Relaxed crystal structures

Zr2SiAs3 (Pmn21), relaxed in r2SCAN:
{"group": "Pmn2_1", "cell": {"a": 3.633, "b": 6.677, "c": 9.197}, "sites": [["Zr", "2a", 0, 0.0183, 0.1615], ["Zr", "2a", 0, 0.5271, 0.3367], ["Si", "2a", 0, 0.6201, 0.0444], ["As", "2a", 0, 0.1472, 0.4617], ["As", "2a", 0, 0.1571, 0.8519], ["As", "2a", 0, 0.6461, 0.642]]}
